Relaxed structures: MgSiPAs

In MgSiPAs, every As atom was replaced by Sb or Bi. Each began in the structure of MgSiPAs, and the atoms and the lattice relaxed within its symmetry.

MgSiPAs (I212121), relaxed in BEEF-vdW (VASP):
{"group": "I2_12_12_1", "cell": {"a": 5.805, "b": 5.891, "c": 10.577}, "sites": [["As", "4a", 0.2184, 0, 0.25], ["Mg", "4c", 0, 0.25, 0.6161], ["P", "4b", 0.25, 0.4552, 0], ["Si", "4c", 0, 0.25, 0.1203]]}

MgSiPAs (I212121), relaxed in r2SCAN+D4+SOC (our DFT code):
{"group": "I2_12_12_1", "cell": {"a": 5.764, "b": 5.838, "c": 10.387}, "sites": [["As", "4a", 0.2166, 0, 0.25], ["Mg", "4c", 0, 0.25, 0.6171], ["P", "4b", 0.25, 0.4552, 0], ["Si", "4c", 0, 0.25, 0.121]]}

MgSiPAs (I212121), relaxed in AM05 (SIESTA):
{"group": "I2_12_12_1", "cell": {"a": 5.818, "b": 5.911, "c": 10.446}, "sites": [["As", "4a", 0.217, 0, 0.25], ["Mg", "4c", 0, 0.25, 0.616], ["P", "4b", 0.25, 0.4542, 0], ["Si", "4c", 0, 0.25, 0.1209]]}

MgSiPSb (I212121), relaxed in PBEsol (our DFT code):
{"group": "I2_12_12_1", "cell": {"a": 5.918, "b": 6.163, "c": 10.861}, "sites": [["Mg", "4c", 0, 0.25, 0.5963], ["P", "4b", 0.25, 0.4477, 0], ["Sb", "4a", 0.233, 0, 0.25], ["Si", "4c", 0, 0.25, 0.1131]]}

MgSiPSb (I212121), relaxed in r2SCAN (our DFT code):
{"group": "I2_12_12_1", "cell": {"a": 5.93, "b": 6.144, "c": 11.009}, "sites": [["Mg", "4c", 0, 0.25, 0.6], ["P", "4b", 0.25, 0.449, 0], ["Sb", "4a", 0.2305, 0, 0.25], ["Si", "4c", 0, 0.25, 0.1123]]}

MgSiPSb (I212121), relaxed in BEEF-vdW (VASP):
{"group": "I2_12_12_1", "cell": {"a": 5.952, "b": 6.184, "c": 11.165}, "sites": [["Mg", "4c", 0, 0.25, 0.5993], ["P", "4b", 0.25, 0.4495, 0], ["Sb", "4a", 0.2328, 0, 0.25], ["Si", "4c", 0, 0.25, 0.1119]]}

MgSiPSb (I212121), relaxed in r2SCAN+D4+SOC (our DFT code):
{"group": "I2_12_12_1", "cell": {"a": 5.911, "b": 6.124, "c": 10.958}, "sites": [["Mg", "4c", 0, 0.25, 0.5994], ["P", "4b", 0.25, 0.4493, 0], ["Sb", "4a", 0.2314, 0, 0.25], ["Si", "4c", 0, 0.25, 0.1124]]}

MgSiPBi (I212121), relaxed in PBEsol (our DFT code):
{"group": "I2_12_12_1", "cell": {"a": 5.898, "b": 6.278, "c": 11.102}, "sites": [["Bi", "4a", 0.249, 0, 0.75], ["Mg", "4c", 0, 0.25, 0.5834], ["P", "4b", 0.25, 0.4436, 0], ["Si", "4c", 0, 0.25, 0.1128]]}

MgSiPBi (I212121), relaxed in r2SCAN (our DFT code):
{"group": "I2_12_12_1", "cell": {"a": 5.918, "b": 6.244, "c": 11.286}, "sites": [["Bi", "4a", 0.2464, 0, 0.25], ["Mg", "4c", 0, 0.25, 0.5895], ["P", "4b", 0.25, 0.446, 0], ["Si", "4c", 0, 0.25, 0.1113]]}

MgSiPBi (I212121), relaxed in BEEF-vdW (VASP):
{"group": "I2_12_12_1", "cell": {"a": 5.93, "b": 6.299, "c": 11.493}, "sites": [["Bi", "4a", 0.2498, 0, 0.75], ["Mg", "4c", 0, 0.25, 0.5874], ["P", "4b", 0.25, 0.4459, 0], ["Si", "4c", 0, 0.25, 0.1111]]}

MgSiPBi (I212121), relaxed in r2SCAN+D4+SOC (our DFT code):
{"group": "I2_12_12_1", "cell": {"a": 5.89, "b": 6.196, "c": 11.315}, "sites": [["Bi", "4a", 0.2484, 0, 0.25], ["Mg", "4c", 0, 0.25, 0.5898], ["P", "4b", 0.25, 0.4473, 0], ["Si", "4c", 0, 0.25, 0.1111]]}

MgSiPBi (I212121), relaxed in AM05 (SIESTA):
{"group": "I2_12_12_1", "cell": {"a": 5.944, "b": 6.331, "c": 11.183}, "sites": [["Bi", "4a", 0.2494, 0, 0.75], ["Mg", "4c", 0, 0.25, 0.5825], ["P", "4b", 0.25, 0.4426, 0], ["Si", "4c", 0, 0.25, 0.1132]]}

MgSiPSb (I212121), held on the lattice of MgSiPAs, relaxed in HSE06 (our DFT code):
{"group": "I2_12_12_1", "cell": {"a": 5.778, "b": 5.855, "c": 10.429}, "sites": [["Mg", "4c", 0, 0.25, 0.5911], ["P", "4b", 0.25, 0.4498, 0], ["Sb", "4a", 0.2408, 0, 0.25], ["Si", "4c", 0, 0.25, 0.1146]]}

MgSiPSb (I212121), held on the lattice of MgSiPAs, relaxed in PBEsol (our DFT code):
{"group": "I2_12_12_1", "cell": {"a": 5.787, "b": 5.873, "c": 10.329}, "sites": [["Mg", "4c", 0, 0.25, 0.5854], ["P", "4b", 0.25, 0.4474, 0], ["Sb", "4a", 0.2467, 0, 0.25], ["Si", "4c", 0, 0.25, 0.1164]]}

MgSiPSb (I212121), held on the lattice of MgSiPAs, relaxed in r2SCAN (our DFT code):
{"group": "I2_12_12_1", "cell": {"a": 5.779, "b": 5.853, "c": 10.439}, "sites": [["Mg", "4c", 0, 0.25, 0.5912], ["P", "4b", 0.25, 0.4502, 0], ["Sb", "4a", 0.2415, 0, 0.25], ["Si", "4c", 0, 0.25, 0.1145]]}

MgSiPSb (I212121), held on the lattice of MgSiPAs, relaxed in BEEF-vdW (VASP):
{"group": "I2_12_12_1", "cell": {"a": 5.806, "b": 5.893, "c": 10.573}, "sites": [["Mg", "4c", 0, 0.25, 0.5899], ["P", "4b", 0.25, 0.4496, 0], ["Sb", "4a", 0.244, 0, 0.25], ["Si", "4c", 0, 0.25, 0.1144]]}

MgSiPSb (I212121), held on the lattice of MgSiPAs, relaxed in r2SCAN+D4+SOC (our DFT code):
{"group": "I2_12_12_1", "cell": {"a": 5.764, "b": 5.838, "c": 10.388}, "sites": [["Mg", "4c", 0, 0.25, 0.5904], ["P", "4b", 0.25, 0.4501, 0], ["Sb", "4a", 0.2427, 0, 0.25], ["Si", "4c", 0, 0.25, 0.1148]]}
